Relaxed surfaces of La4Si3Cu3I (P-6m2)

Miller indices refer to the conventional cell with roughly a = 4.2 Å, c = 16.8 Å. A slab's termination, or an adsorbate's site, needn't be the most stable one. Unless it was free, the lattice is the bulk crystal's, which may come from another functional.

A (0001) slab (3 Cu, 1 I, 4 La and 3 Si atoms, net moment 1.4 μB), relaxed in r2SCAN with the first 5 atoms held:
11
Lattice="4.2047 0 0 -2.1023 3.6414 0 0 0 30.4878" pbc="T T F"
Cu 2.102 1.214 14.008
Si 0 2.428 14.008
La 0 0 16.097
Si 2.102 1.214 18.274
Cu 0 2.428 18.343
La 0 0 7.836
Cu 0 2.428 9.674
Si 2.102 1.214 9.754
La 0 0 11.931
La 0 0 20.267
I 0 2.428 22.479

A (10-13) slab (12 Cu, 4 I, 16 La and 12 Si atoms, net moment 3.1 μB), relaxed in r2SCAN with the first 17 atoms held:
44
Lattice="4.2047 0 0 2.1023 20.4762 0 0 0 27.5161" pbc="T T F"
Si 4.205 15.943 11.705
La 2.102 18.357 11.792
Si 2.102 0.37 11.927
Cu 2.102 10.334 12.472
La 4.205 12.882 12.644
Cu 2.102 15.296 12.731
I 4.205 4.734 13.245
La 2.102 7.471 13.536
Si 4.205 9.745 13.536
La 4.205 1.349 13.98
Cu 4.205 19.61 14.018
Si 2.102 14.001 14.785
La 4.205 16.414 14.872
Si 2.102 18.903 15.007
Cu 4.205 8.391 15.552
La 2.102 10.939 15.724
Cu 4.205 13.353 15.811
La 4.205 4.862 7.795
Cu 2.102 2.915 8.086
La 4.205 20.222 8.608
Si 2.102 18.049 8.815
Si 4.205 2.18 8.913
La 2.102 14.939 9.606
Cu 4.205 17.283 9.653
Cu 4.205 12.49 9.796
I 2.102 6.732 9.899
Si 2.102 11.716 10.399
La 4.205 9.508 10.461
Cu 4.205 0.965 10.927
La 2.102 3.303 10.924
I 2.102 2.745 16.375
La 4.205 5.509 16.452
Si 2.102 7.826 16.622
Cu 2.102 17.48 17.052
La 4.205 19.645 17.189
Si 4.205 11.982 17.875
Si 4.205 16.671 17.873
La 2.102 14.5 18.047
Cu 2.102 6.415 18.576
Cu 2.102 11.382 18.583
La 4.205 8.889 18.672
Si 4.205 5.652 19.419
I 4.205 0.865 19.528
La 2.102 3.646 19.644

A (11-22) slab (18 Cu, 6 I, 24 La and 18 Si atoms, net moment 8 μB), relaxed in r2SCAN:
66
Lattice="7.2827 0 0 0 17.8219 0 0 0 28.7751" pbc="T T F"
La 7.246 11.162 7.829
Si 4.905 12.722 8.312
Cu 2.567 12.708 8.461
I 6.22 8.135 8.927
La 7.278 14.849 8.869
Si 2.255 16.924 9.401
Cu 4.573 16.813 9.572
La 7.237 1.083 9.87
La 3.708 10.342 9.856
Si 1.195 12.207 10.332
Si 4.902 3.242 10.396
Cu 6.085 12.183 10.361
Cu 2.551 3.061 10.498
La 7.251 4.897 10.62
La 3.628 14.325 10.855
I 2.464 7.41 11.164
Si 6.101 16.372 11.333
Cu 1.192 16.338 11.429
La 0.024 9.758 11.814
La 3.624 0.587 11.891
Cu 2.431 11.609 12.316
Si 4.858 11.648 12.342
Si 1.155 2.724 12.402
Cu 6.066 2.725 12.442
La 3.63 4.57 12.804
La 0.006 13.793 12.863
I 6.138 6.882 13.263
Cu 4.841 15.853 13.35
Si 2.419 15.839 13.421
La 3.645 9.255 13.848
La 0.002 0.088 13.888
Si 1.204 11.113 14.33
Cu 6.068 11.078 14.343
Si 4.845 2.245 14.445
Cu 2.426 2.279 14.432
La 0.003 4.103 14.927
La 3.644 13.27 14.887
Cu 1.2 15.327 15.425
Si 6.06 15.34 15.354
I 2.497 6.476 15.512
La 3.648 17.387 15.912
La 7.271 8.788 15.971
Cu 2.425 10.633 16.333
Si 1.217 1.709 16.433
Si 4.796 10.634 16.373
Cu 6.073 1.749 16.459
La 7.265 12.771 16.884
La 3.665 3.6 16.961
Cu 4.834 14.842 17.346
Si 2.459 14.808 17.442
I 6.106 5.947 17.611
La 7.269 16.855 17.921
La 3.609 8.461 18.155
Cu 6.192 10.297 18.277
Cu 2.444 1.175 18.414
Si 4.836 1.15 18.443
Si 1.26 10.116 18.379
La 0.066 3.016 18.92
La 3.595 12.275 18.905
Cu 0.932 14.367 19.204
Si 5.897 14.256 19.374
I 2.578 5.223 19.848
La 3.636 16.331 19.906
Cu 6.209 0.65 20.314
Si 1.264 0.636 20.463
La 3.605 2.196 20.946

A (10-12) slab (12 Cu, 4 I, 16 La and 12 Si atoms, net moment 4 μB), relaxed in r2SCAN with the first 17 atoms held:
44
Lattice="4.2047 0 0 0 18.7877 0 0 0 28.9182" pbc="T T F"
Si 0 0.168 12.521
Si 2.102 9.68 12.57
La 2.102 16.478 12.795
La 0 7.437 12.944
I 2.102 4.689 13.105
Si 0 14.083 13.105
Cu 2.102 13.612 14.224
La 2.102 1.47 14.385
La 0 11.217 14.533
Cu 2.102 8.675 14.781
Cu 0 18.079 14.785
Si 0 8.269 15.927
Si 2.102 17.544 15.877
La 0 15.066 16.152
La 2.102 6.026 16.301
I 0 3.277 16.462
Si 2.102 12.671 16.462
La 0 13.895 8.05
Cu 0 1.724 8.309
Cu 2.102 11.68 8.449
Si 2.102 1.505 9.184
Si 0 11.055 9.222
La 2.102 8.867 9.608
La 0 17.833 9.559
I 0 6.211 9.679
Si 2.102 15.44 9.69
La 0 2.901 10.926
Cu 0 15.009 10.879
La 2.102 12.635 11.233
Cu 2.102 0.655 11.438
Cu 0 10.107 11.469
Cu 0 12.211 17.567
La 0 0.12 17.842
La 2.102 9.721 17.969
Cu 0 7.232 18.147
Cu 2.102 16.721 18.105
Si 2.102 6.622 19.166
Si 0 16.084 19.237
La 2.102 13.685 19.428
La 0 4.725 19.685
Si 0 11.333 19.768
I 2.102 1.981 20.086
Cu 2.102 11.002 20.642
La 2.102 17.53 20.802

A (0001) slab (6 Cu, 2 I, 8 La and 6 Si atoms, net moment 3 μB), relaxed in r2SCAN:
22
Lattice="4.2047 0 0 0 7.2827 0 0 0 32.9588" pbc="T T F"
I 2.102 6.051 7.96
La 2.102 3.661 10.305
La 0 7.276 10.272
Cu 0 2.431 12.134
Si 2.102 1.204 12.205
Si 0 4.869 12.208
Cu 2.102 6.07 12.203
La 0 0.011 14.397
La 2.102 3.628 14.396
Cu 2.102 1.213 16.484
Si 0 2.426 16.476
Cu 0 4.855 16.475
Si 2.102 6.068 16.483
La 2.102 3.652 18.561
La 0 7.27 18.562
Si 2.102 1.228 20.751
Cu 0 2.428 20.756
Si 0 4.846 20.754
Cu 2.102 6.073 20.825
La 0 0.02 22.654
La 2.102 3.634 22.687
I 0 2.409 24.999

A (11-24) slab (18 Cu, 6 I, 24 La and 18 Si atoms, net moment 6.6 μB), relaxed in r2SCAN:
66
Lattice="7.2827 0 0 0 19.2525 0 0 0 27.0542" pbc="T T F"
La 7.263 12.2 8.013
La 7.098 1.993 8.076
I 6.229 9 8.429
Si 4.908 13.567 8.82
Si 4.822 3.827 8.877
Cu 2.477 3.671 8.981
Cu 2.585 13.559 8.993
Si 6.053 18.694 9.018
Cu 1.048 18.481 9.254
La 7.2 5.427 9.518
La 7.192 15.7 9.725
La 3.613 0.953 9.823
La 3.719 10.926 9.817
I 2.46 7.779 10.481
Si 1.205 12.646 10.665
Cu 6.106 12.638 10.705
Cu 4.864 17.483 10.728
Si 1.144 2.977 10.809
Cu 6.028 2.964 10.836
Si 2.472 17.485 10.805
La 3.631 4.689 11.573
La 0.029 9.942 11.596
La 3.675 14.656 11.659
La 7.265 0.118 11.817
I 6.122 6.862 12.475
Cu 2.427 11.654 12.476
Si 4.874 11.667 12.501
Si 6.107 16.432 12.552
Cu 1.234 16.494 12.583
Cu 2.413 2.113 12.692
Si 4.812 2.079 12.7
La 3.618 9.026 13.501
La 0.055 13.69 13.495
La 7.259 3.798 13.553
La 3.696 18.387 13.559
Si 1.171 10.745 14.354
Cu 6.054 10.711 14.362
Si 2.466 15.645 14.503
Cu 4.876 15.582 14.472
Si 1.232 1.158 14.553
Cu 6.068 1.17 14.579
I 2.481 5.963 14.579
La 3.624 12.706 15.237
La 0.034 17.421 15.395
La 3.67 2.882 15.458
La 7.272 8.136 15.481
Si 4.786 9.848 16.245
Cu 2.387 9.861 16.218
Si 6.114 14.592 16.249
Cu 2.464 0.186 16.349
Cu 1.223 14.594 16.326
Si 4.846 0.179 16.389
I 6.102 5.046 16.573
La 0.077 1.898 17.237
La 7.255 11.872 17.231
La 3.55 16.377 17.33
La 3.559 7.398 17.536
Cu 4.689 13.596 17.801
Si 2.412 13.383 18.037
Cu 6.118 9.153 18.073
Cu 6.226 18.518 18.061
Si 1.18 8.997 18.177
Si 1.267 18.51 18.234
I 2.588 3.824 18.626
La 3.622 0.625 19.042
La 3.457 10.832 18.978

A (11-24) slab (18 Cu, 6 I, 24 La and 18 Si atoms, net moment 1.8 μB), relaxed in r2SCAN:
66
Lattice="7.2827 0 0 0 19.2525 0 0 0 26.92" pbc="T T F"
La 3.635 9.543 7.984
La 0.015 13.643 8.014
I 2.641 6.297 8.362
Si 1.188 10.91 8.801
Si 2.282 15.436 8.753
Si 1.207 1.26 8.939
Cu 6.111 10.921 8.894
Cu 4.596 15.457 8.991
Cu 6.231 0.981 9.149
La 3.623 2.626 9.35
La 0.141 17.515 9.692
La 0.089 8.193 9.757
La 3.592 12.79 9.78
I 6.105 5.058 10.432
Si 4.867 9.807 10.622
Cu 2.448 9.887 10.642
Si 6.099 14.739 10.646
Cu 2.408 0.241 10.74
Cu 1.199 14.648 10.727
Si 4.772 0.298 10.815
La 7.265 1.978 11.599
La 3.648 7.187 11.594
La 7.282 11.875 11.622
La 3.606 16.614 11.582
I 2.506 4.079 12.321
Si 1.204 8.938 12.474
Cu 6.059 8.914 12.458
Cu 4.847 13.781 12.503
Si 2.43 13.729 12.553
Si 1.172 18.498 12.563
Cu 6.041 18.58 12.588
La 7.23 6.299 13.426
La 3.589 1.016 13.494
La 3.638 10.914 13.463
La 7.28 15.653 13.457
Cu 2.399 7.987 14.332
Si 4.813 8.069 14.357
Cu 1.206 12.786 14.417
Si 6.072 12.838 14.367
Si 4.846 17.629 14.446
Cu 2.417 17.653 14.462
I 6.147 3.235 14.599
La 0.006 0.128 15.326
La 3.624 5.337 15.321
La 7.247 9.953 15.338
La 3.64 14.692 15.298
Si 1.13 7.016 16.105
Cu 6.05 7.073 16.18
Cu 4.84 11.919 16.193
Si 2.457 11.828 16.274
Cu 6.089 16.68 16.278
Si 1.226 16.76 16.298
I 2.463 2.257 16.488
La 7.233 13.777 17.14
La 3.782 9.052 17.228
La 3.73 18.374 17.163
La 7.264 4.688 17.57
Cu 2.589 6.334 17.771
Cu 0.954 11.11 17.929
Si 4.848 6.054 17.981
Cu 2.47 15.646 18.026
Si 4.829 15.657 18.119
Si 5.924 11.131 18.167
I 6.282 1.018 18.558
La 3.656 12.924 18.906
La 7.276 17.024 18.936

A (11-23) slab (18 Cu, 6 I, 24 La and 18 Si atoms, net moment 8.2 μB), relaxed in r2SCAN with the first 31 atoms held:
66
Lattice="7.2827 0 0 3.6414 18.4314 0 0 0 29.7524" pbc="T T F"
La 3.641 3.657 12.055
Cu 2.428 10.761 12.405
Si 4.855 10.826 12.429
La 3.641 17.516 12.628
I 6.069 5.978 12.901
La 7.283 12.872 13.174
Si 4.855 1.13 13.373
Cu 2.428 1.196 13.396
La 3.641 8.3 13.746
Cu 4.855 14.834 13.888
Si 9.71 14.834 13.888
La 7.283 2.937 14.031
Cu 6.069 10.042 14.381
Si 8.497 10.107 14.404
La 7.283 16.796 14.603
I 2.428 5.259 14.876
La 3.641 12.153 15.149
Si 1.214 0.411 15.348
Cu 6.069 0.476 15.372
La 7.283 7.581 15.722
Si 6.069 14.115 15.864
Cu 8.497 14.115 15.864
La 3.641 2.218 16.006
Cu 2.428 9.322 16.356
Si 4.855 9.388 16.38
La 3.641 16.077 16.578
I 6.069 4.54 16.852
La 7.283 11.434 17.125
Si 8.497 18.123 17.324
Cu 6.069 18.188 17.347
La 3.641 6.861 17.697
La 7.279 10.841 7.877
Si 4.899 12.258 8.503
Cu 2.572 12.27 8.689
La 7.269 14.341 9.299
La 3.673 9.773 9.853
Si 9.547 16.309 9.993
Cu 4.582 16.197 10.173
Cu 6.084 11.498 10.491
Si 8.474 11.579 10.503
La 7.265 18.272 10.739
I 2.486 6.748 10.776
La 3.624 13.608 11.22
Si 1.32 1.986 11.443
Cu 6.269 1.756 11.567
La 7.317 8.973 11.768
Si 6.107 15.576 11.895
Cu 8.48 15.54 11.973
Cu 4.839 13.405 17.778
Si 9.748 13.376 17.856
La 7.308 1.552 18.024
Cu 6.282 8.786 18.18
Si 8.606 8.527 18.306
La 7.258 15.348 18.533
I 2.505 3.76 18.892
La 3.606 10.689 19.014
Cu 9.72 17.374 19.231
Si 4.821 17.402 19.269
Cu 8.222 12.761 19.58
Si 5.904 12.609 19.743
La 3.692 0.75 19.933
La 3.632 14.59 20.468
I 6.215 2.653 21.118
Cu 6.192 16.671 21.077
Si 8.533 16.654 21.218
La 3.6 18.101 21.904

A (11-20) slab (15 Cu, 5 I, 20 La and 15 Si atoms, net moment 6.3 μB), relaxed in r2SCAN:
55
Lattice="7.2827 0 0 0 17.3188 0 0 0 24.0494" pbc="T T F"
I 2.306 8.659 7.615
La 0.047 5.969 7.804
La 0.047 11.35 7.804
Si 2.271 0 7.873
La 7.255 2.083 7.895
Si 4.929 4.336 7.856
Si 4.929 12.982 7.856
La 7.255 15.236 7.895
Cu 2.593 4.169 8.037
Cu 2.593 13.15 8.037
Cu 4.583 0 8.114
I 6.129 8.659 9.747
Si 6.114 0 9.931
La 3.647 6.238 9.86
La 3.647 11.081 9.86
Cu 1.206 0 9.98
La 3.642 2.111 9.966
Si 1.18 4.273 9.97
Cu 6.073 4.349 9.977
Si 1.18 13.046 9.97
Cu 6.073 12.97 9.977
La 3.642 15.208 9.966
Si 2.411 0 12.025
Cu 4.838 0 12.025
La 7.28 2.122 12.025
Cu 2.433 4.369 12.025
Si 4.842 4.363 12.025
La 7.277 6.287 12.025
I 2.473 8.659 12.025
La 7.277 11.032 12.025
Cu 2.433 12.95 12.025
Si 4.842 12.955 12.025
La 7.28 15.197 12.025
Cu 1.206 0 14.069
Si 6.114 0 14.118
La 3.642 2.111 14.083
Si 1.18 4.273 14.079
Cu 6.073 4.349 14.073
Si 1.18 13.046 14.079
Cu 6.073 12.97 14.073
La 3.642 15.208 14.083
La 3.647 6.238 14.189
La 3.647 11.081 14.189
I 6.129 8.659 14.302
Cu 4.583 0 15.936
Cu 2.593 4.169 16.013
Cu 2.593 13.15 16.013
Si 2.271 0 16.177
La 7.255 2.083 16.154
Si 4.929 4.336 16.193
La 0.047 5.969 16.245
La 0.047 11.35 16.245
Si 4.929 12.982 16.193
La 7.255 15.236 16.154
I 2.306 8.659 16.435

A (11-24) slab (18 Cu, 6 I, 24 La and 18 Si atoms, net moment 5.9 μB), relaxed in r2SCAN with the first 26 atoms held:
66
Lattice="7.2827 0 0 0 19.2525 0 0 0 26.887" pbc="T T F"
La 3.641 4.649 11.502
La 0 0.042 11.602
La 3.641 14.619 11.669
La 0 10.012 11.77
Si 4.855 2 12.553
Cu 2.428 2.063 12.584
I 6.069 6.871 12.582
Cu 2.428 11.68 12.579
Si 4.855 11.742 12.61
Cu 1.214 16.498 12.582
Si 6.069 16.498 12.582
La 0 3.73 13.393
La 3.641 18.376 13.494
La 0 13.701 13.561
La 3.641 9.094 13.661
Si 1.214 1.082 14.445
Cu 6.069 1.145 14.475
I 2.428 5.953 14.473
Si 1.214 10.824 14.501
Cu 6.069 10.761 14.47
Si 2.428 15.579 14.473
Cu 4.855 15.579 14.473
La 3.641 2.812 15.285
La 0 17.458 15.385
La 3.641 12.783 15.452
La 0 8.176 15.552
La 7.14 1.835 8.016
La 7.272 12.297 8.084
La 3.614 16.426 8.071
I 6.26 9.04 8.545
Si 4.864 3.755 8.77
Si 6.005 18.373 8.781
Cu 2.517 3.662 8.888
Cu 2.441 13.703 8.94
Si 4.818 13.679 8.876
Cu 1.083 18.337 8.972
La 7.206 5.407 9.474
La 3.644 0.933 9.763
La 7.235 15.593 9.781
La 3.723 10.969 9.896
I 2.439 7.824 10.609
Si 1.171 2.911 10.676
Cu 6.059 2.946 10.73
Si 1.228 12.587 10.716
Cu 6.091 12.68 10.742
Si 2.44 17.372 10.679
Cu 4.852 17.41 10.703
Cu 2.448 0.207 16.284
Si 4.837 0.193 16.312
Si 4.798 9.808 16.301
Si 6.118 14.582 16.274
Cu 1.193 14.666 16.326
I 6.054 5.026 16.425
Cu 2.428 9.923 16.384
La 0.063 1.958 17.121
La 3.507 16.498 17.306
La 0.087 11.94 17.447
La 3.636 7.435 17.663
Cu 4.677 13.854 17.947
Cu 6.274 9.132 17.98
Cu 6.216 18.612 18.024
Si 2.389 13.667 18.072
Si 1.264 8.838 18.176
Si 1.254 18.643 18.215
I 2.586 3.899 18.466
La 3.62 0.742 18.975

A (11-23) slab (18 Cu, 6 I, 24 La and 18 Si atoms, net moment 3.4 μB), relaxed in r2SCAN with the first 24 atoms held:
66
Lattice="7.2827 0 0 3.6414 18.4314 0 0 0 27.2194" pbc="T T F"
La 7.283 18.235 11.498
I 2.428 6.698 11.771
La 3.641 13.592 12.044
Si 1.214 1.85 12.243
Cu 6.069 1.915 12.267
La 7.283 9.02 12.616
Si 6.069 15.554 12.759
Cu 8.497 15.554 12.759
La 3.641 3.657 12.901
Cu 2.428 10.761 13.251
Si 4.855 10.826 13.274
La 3.641 17.516 13.473
I 6.069 5.978 13.746
La 7.283 12.872 14.019
Si 4.855 1.13 14.218
Cu 2.428 1.196 14.242
La 3.641 8.3 14.592
Cu 4.855 14.834 14.734
Si 9.71 14.834 14.734
La 7.283 2.937 14.876
Cu 6.069 10.042 15.226
Si 8.497 10.107 15.25
La 7.283 16.796 15.449
I 2.428 5.259 15.722
I 2.42 8.255 7.794
La 3.72 14.938 8.272
Si 1.256 3.481 8.436
Cu 6.274 3.225 8.642
La 7.372 10.65 8.724
La 3.613 4.974 8.772
Si 5.954 16.817 8.813
Cu 8.265 16.834 9.039
Si 4.887 12.307 9.343
La 0.166 0.554 9.512
Cu 2.519 12.328 9.486
I 6.105 7.518 9.703
La 7.248 14.265 10.126
Cu 2.445 2.63 10.315
Si 4.812 2.675 10.347
La 3.693 9.72 10.564
Cu 4.852 16.243 10.848
Si 9.758 16.296 10.761
La 7.285 4.464 10.98
Cu 6.085 11.483 11.295
Si 8.507 11.466 11.309
La 3.63 12.132 15.999
Cu 6.092 0.446 16.176
Si 1.231 0.494 16.171
La 7.316 7.49 16.502
Cu 8.487 14.145 16.647
Si 6.107 14.075 16.726
La 3.717 2.197 16.825
Si 4.854 9.352 17.132
Cu 2.461 9.338 17.172
La 3.602 16.099 17.376
I 6.061 4.384 18.024
La 7.458 11.421 17.974
Cu 6.098 18.038 18.052
Si 8.466 18.073 18.122
Cu 4.609 13.538 18.455
La 3.761 7.175 18.737
Si 9.578 13.595 18.697
La 7.283 1.087 18.762
Cu 6.326 8.78 18.839
Si 8.57 8.466 19.068
La 7.295 15.447 19.23

A (11-22) slab (18 Cu, 6 I, 24 La and 18 Si atoms), relaxed in r2SCAN:
66
Lattice="7.2827 0 0 0 17.8219 0 0 0 27.9283" pbc="T T F"
Si 1.264 3.858 7.954
La 3.725 5.23 8.148
Cu 6.292 3.6 8.222
I 5.899 8.034 8.643
La 0.035 14.723 8.56
Si 2.291 16.651 8.909
Cu 4.607 16.72 9.126
La 0.151 1.054 9.354
La 3.766 10.718 9.405
Cu 2.435 3.217 9.935
Si 1.212 12.235 9.924
Si 4.822 3.241 9.993
Cu 6.121 12.327 10.039
La 0.012 5.149 10.364
La 3.593 14.29 10.487
I 2.489 7.441 10.686
Si 6.107 16.383 10.895
Cu 1.201 16.314 11.002
La 3.61 0.583 11.409
La 0.034 9.802 11.38
Si 1.176 2.644 11.923
Cu 6.051 2.732 11.947
Cu 2.447 11.603 11.932
Si 4.86 11.553 11.967
La 3.584 4.572 12.401
La 0.002 13.792 12.475
I 6.049 6.956 12.94
Cu 4.85 15.866 12.92
Si 2.428 15.817 12.987
La 7.275 0.082 13.441
La 3.604 9.243 13.543
Si 1.194 11.133 13.949
Si 4.835 2.224 13.979
Cu 2.418 2.264 13.978
Cu 6.06 11.094 13.95
La 7.245 4.115 14.385
La 3.634 13.276 14.487
Si 6.069 15.362 14.941
I 2.408 6.401 14.988
Cu 1.208 15.314 15.009
La 7.225 8.786 15.527
La 3.643 17.388 15.453
Si 1.219 1.805 15.961
Cu 6.088 1.755 15.996
Cu 2.409 10.626 15.981
Si 4.818 10.713 16.006
La 3.675 3.556 16.549
La 7.251 12.775 16.519
Cu 4.842 14.866 16.927
Si 2.466 14.797 17.033
I 6.131 5.917 17.243
La 7.234 16.89 17.441
La 3.653 8.209 17.564
Cu 2.479 1.031 17.89
Si 1.181 10.116 17.935
Si 4.854 1.123 18.004
Cu 6.076 10.141 17.993
La 0.125 2.64 18.524
La 3.793 12.304 18.574
Cu 0.966 14.459 18.802
Si 5.933 14.529 19.02
I 2.258 5.324 19.285
La 3.676 16.457 19.369
Cu 2.65 9.758 19.706
La 0.084 8.128 19.78
Si 4.905 9.5 19.975
